Relaxed surfaces of CaVO3 (Pnma)

Miller indices refer to the conventional cell with roughly a = 5.4 Å, b = 7.5 Å, c = 5.3 Å. A slab's termination, or an adsorbate's site, needn't be the most stable one. Unless it was free, the lattice is the bulk crystal's, which may come from another functional.

A (120) slab with H added as an adsorbate (12 Ca, 1 H, 36 O and 12 V atoms, net moment 1 μB), relaxed in r2SCAN+U with the first 19 atoms held:
61
Lattice="5.247 0 0 0 13.1803 0 0 0 24.2645" pbc="T T F"
O 2.459 0.976 5.87
O 3.067 7.648 6.018
Ca 2.605 12.158 6.985
V 2.551 2.124 7.083
O 0.34 5.452 7.111
Ca 2.67 5.661 7.146
V 2.557 8.738 7.18
O 1.2 9.907 7.183
O 4.884 12.155 7.228
O 3.623 3.543 7.485
O 0.99 2.742 7.783
O 3.826 9.693 8.08
V 0.013 4.325 8.332
V 0.036 10.927 8.387
O 2.962 0.996 8.502
O 2.183 7.51 8.502
Ca 5.237 0.855 8.706
Ca 5.173 7.724 8.773
O 1.551 11.943 9.018
O 4.07 5.724 9.268
O 1.511 4.978 9.449
O 4.11 11.98 9.717
Ca 2.583 3.032 9.996
O 0.389 9.717 9.984
O 4.869 3.204 10.05
V 2.64 12.994 10.148
V 2.587 6.396 10.162
Ca 2.697 9.999 10.314
O 1.267 0.976 10.608
O 3.767 7.923 10.849
O 1.129 7.235 10.937
O 3.898 0.99 11.153
Ca 0.022 5.154 11.462
V 0.005 2.18 11.609
V 0.015 8.742 11.614
O 2.274 11.971 11.732
O 2.927 5.457 11.8
Ca 5.236 12.12 11.755
O 1.507 3.126 12.06
O 4.177 10.18 12.341
O 1.501 9.459 12.461
O 4.199 3.273 12.719
Ca 2.633 7.463 13.014
Ca 2.625 1.08 13.061
O 0.323 0.979 13.276
O 4.946 7.674 13.29
V 2.616 4.222 13.4
V 2.66 10.821 13.421
O 0.966 5.142 13.804
O 3.635 12.378 14.041
O 1.035 11.621 14.265
O 3.494 5.535 14.518
Ca 0.047 9.553 14.546
O 2.404 2.912 14.551
V 5.104 6.325 14.61
O 2.946 9.652 14.632
Ca 0.093 2.917 14.69
V 5.201 13.015 14.698
O 5.186 0.966 15.926
O 0.428 7.687 15.864
H 0.858 7.475 16.693

A (120) slab with H added as an adsorbate (12 Ca, 1 H, 36 O and 12 V atoms, net moment 1 μB), relaxed in r2SCAN+U with the first 19 atoms held:
61
Lattice="5.247 0 0 0 13.1803 0 0 0 24.2645" pbc="T T F"
O 2.459 0.976 5.87
O 3.067 7.648 6.018
Ca 2.605 12.158 6.985
V 2.551 2.124 7.083
O 0.34 5.452 7.111
Ca 2.67 5.661 7.146
V 2.557 8.738 7.18
O 1.2 9.907 7.183
O 4.884 12.155 7.228
O 3.623 3.543 7.485
O 0.99 2.742 7.783
O 3.826 9.693 8.08
V 0.013 4.325 8.332
V 0.036 10.927 8.387
O 2.962 0.996 8.502
O 2.183 7.51 8.502
Ca 5.237 0.855 8.706
Ca 5.173 7.724 8.773
O 1.551 11.943 9.018
O 4.074 5.73 9.248
O 1.514 4.983 9.455
O 4.106 11.976 9.714
Ca 2.585 3.04 9.997
O 4.862 3.205 10.043
O 0.384 9.716 9.991
V 2.641 12.993 10.143
V 2.608 6.393 10.162
Ca 2.682 10 10.311
O 1.28 1 10.611
O 3.767 7.926 10.834
O 1.144 7.231 10.962
O 3.905 0.978 11.137
Ca 0.066 5.161 11.458
V 0.007 2.17 11.602
V 5.235 8.746 11.632
O 2.25 11.975 11.719
O 3.028 5.444 11.781
Ca 5.216 12.117 11.76
O 1.46 3.194 12.049
O 4.144 10.184 12.339
O 1.468 9.465 12.483
O 4.142 3.189 12.723
Ca 2.603 1.105 13.037
Ca 2.587 7.468 12.968
O 0.321 0.99 13.258
O 4.848 7.707 13.324
V 2.66 4.21 13.394
V 2.627 10.843 13.423
O 1.266 5.494 13.714
O 3.609 12.41 14.006
O 1 11.65 14.261
O 2.237 2.968 14.531
O 3.877 5.123 14.619
V 5.196 6.351 14.629
Ca 5.246 9.582 14.558
O 2.908 9.711 14.659
V 5.167 13.049 14.679
Ca 5.206 2.977 14.751
O 5.081 1.002 15.909
O 0.369 7.752 15.908
H 0.842 7.568 16.721

A (120) slab with H added as an adsorbate (12 Ca, 1 H, 36 O and 12 V atoms, net moment 1 μB), relaxed in r2SCAN+U with the first 19 atoms held:
61
Lattice="5.247 0 0 0 13.1803 0 0 0 24.2645" pbc="T T F"
O 2.459 0.976 5.87
O 3.067 7.648 6.018
Ca 2.605 12.158 6.985
V 2.551 2.124 7.083
O 0.34 5.452 7.111
Ca 2.67 5.661 7.146
V 2.557 8.738 7.18
O 1.2 9.907 7.183
O 4.884 12.155 7.228
O 3.623 3.543 7.485
O 0.99 2.742 7.783
O 3.826 9.693 8.08
V 0.013 4.325 8.332
V 0.036 10.927 8.387
O 2.962 0.996 8.502
O 2.183 7.51 8.502
Ca 5.237 0.855 8.706
Ca 5.173 7.724 8.773
O 1.551 11.943 9.018
O 4.071 5.725 9.258
O 1.515 4.979 9.45
O 4.112 11.985 9.729
Ca 2.584 3.029 9.993
O 4.871 3.185 10.039
O 0.387 9.722 9.986
V 2.593 6.405 10.156
V 2.638 12.984 10.157
Ca 2.68 10.004 10.323
O 1.269 0.977 10.631
O 3.757 7.932 10.812
O 1.127 7.234 10.934
O 3.893 0.983 11.175
Ca 0.039 5.154 11.435
V 0.006 2.162 11.621
V 5.224 8.763 11.596
O 2.248 11.956 11.727
O 2.976 5.469 11.789
Ca 5.214 12.134 11.806
O 1.489 3.171 12.053
O 4.142 10.176 12.328
O 1.452 9.413 12.497
O 4.178 3.288 12.681
Ca 2.542 7.433 13.012
Ca 2.587 1.104 13.065
O 4.818 7.622 13.245
O 0.299 1.059 13.34
V 2.652 4.23 13.36
V 2.607 10.82 13.448
O 1.134 5.367 13.731
O 3.546 12.397 14.079
O 0.961 11.557 14.223
O 2.342 2.975 14.532
O 3.753 5.313 14.581
V 5.152 6.416 14.585
Ca 0.011 9.473 14.582
O 2.937 9.653 14.645
Ca 0.038 3.086 14.655
V 5.142 12.968 14.736
O 0.419 7.501 15.752
O 5.127 1.23 16.043
H 4.867 1.095 16.955

A (120) slab with H added as an adsorbate (12 Ca, 1 H, 36 O and 12 V atoms, net moment 1 μB), relaxed in r2SCAN+U with the first 19 atoms held:
61
Lattice="5.247 0 0 0 13.1803 0 0 0 24.2645" pbc="T T F"
O 2.459 0.976 5.87
O 3.067 7.648 6.018
Ca 2.605 12.158 6.985
V 2.551 2.124 7.083
O 0.34 5.452 7.111
Ca 2.67 5.661 7.146
V 2.557 8.738 7.18
O 1.2 9.907 7.183
O 4.884 12.155 7.228
O 3.623 3.543 7.485
O 0.99 2.742 7.783
O 3.826 9.693 8.08
V 0.013 4.325 8.332
V 0.036 10.927 8.387
O 2.962 0.996 8.502
O 2.183 7.51 8.502
Ca 5.237 0.855 8.706
Ca 5.173 7.724 8.773
O 1.551 11.943 9.018
O 4.074 5.72 9.243
O 1.512 4.979 9.453
O 4.101 11.979 9.718
Ca 2.585 3.044 10
O 0.397 9.723 9.995
O 4.861 3.198 10.065
V 2.628 13.003 10.144
V 2.612 6.396 10.161
Ca 2.698 9.991 10.312
O 1.271 1 10.605
O 3.777 7.916 10.801
O 1.159 7.232 10.948
O 3.89 0.979 11.163
Ca 0.069 5.165 11.463
V 0.013 2.164 11.623
V 5.24 8.752 11.606
O 2.215 11.965 11.713
O 3.02 5.425 11.781
Ca 5.179 12.117 11.764
O 1.478 3.175 12.063
O 4.155 10.146 12.34
O 1.452 9.433 12.544
O 4.169 3.189 12.771
Ca 2.559 7.442 13.006
Ca 2.62 1.141 13.085
O 4.819 7.607 13.24
O 0.344 0.94 13.26
V 2.667 4.234 13.394
V 2.577 10.926 13.357
O 1.231 5.486 13.706
O 3.593 12.409 14.034
Ca 0.004 9.505 14.535
O 0.967 11.605 14.472
O 2.246 3.015 14.555
O 3.856 5.228 14.604
V 5.193 6.427 14.6
V 5.164 13.035 14.71
Ca 5.218 3.012 14.808
O 2.95 9.515 14.786
O 0.434 7.55 15.745
H 2.618 9.622 15.683
O 5.035 1.029 15.906

A (120) slab (12 Ca, 36 O and 12 V atoms), relaxed in r2SCAN+U with the first 19 atoms held:
60
Lattice="5.247 0 0 0 13.1803 0 0 0 24.2645" pbc="T T F"
O 2.459 0.976 5.87
O 3.067 7.648 6.018
Ca 2.605 12.158 6.985
V 2.551 2.124 7.083
O 0.34 5.452 7.111
Ca 2.67 5.661 7.146
V 2.557 8.738 7.18
O 1.2 9.907 7.183
O 4.884 12.155 7.228
O 3.623 3.543 7.485
O 0.99 2.742 7.783
O 3.826 9.693 8.08
V 0.013 4.325 8.332
V 0.036 10.927 8.387
O 2.962 0.996 8.502
O 2.183 7.51 8.502
Ca 5.237 0.855 8.706
Ca 5.173 7.724 8.773
O 1.551 11.943 9.018
O 4.073 5.728 9.245
O 1.514 4.981 9.451
O 4.107 11.98 9.72
Ca 2.584 3.034 9.991
O 0.39 9.719 9.994
O 4.862 3.203 10.053
V 2.606 6.396 10.158
V 2.635 12.988 10.154
Ca 2.684 9.999 10.315
O 1.274 0.993 10.611
O 3.771 7.924 10.817
O 1.148 7.233 10.953
O 3.897 0.984 11.155
Ca 0.062 5.158 11.453
V 0.012 2.168 11.615
V 5.228 8.762 11.612
O 2.238 11.954 11.714
O 3.017 5.437 11.775
Ca 5.207 12.123 11.779
O 1.48 3.18 12.048
O 4.137 10.176 12.317
O 1.449 9.43 12.524
O 4.169 3.208 12.752
Ca 2.551 7.434 12.995
Ca 2.614 1.125 13.06
O 0.34 0.979 13.264
O 4.805 7.648 13.269
V 2.659 4.23 13.382
V 2.635 10.833 13.438
O 1.212 5.475 13.686
O 3.614 12.417 13.981
O 0.998 11.615 14.284
O 2.252 3.005 14.542
O 3.836 5.236 14.588
V 5.182 6.42 14.59
Ca 0.046 9.494 14.625
O 2.963 9.709 14.66
V 5.174 13.034 14.684
Ca 5.222 3.001 14.785
O 0.444 7.509 15.752
O 5.076 1.002 15.897
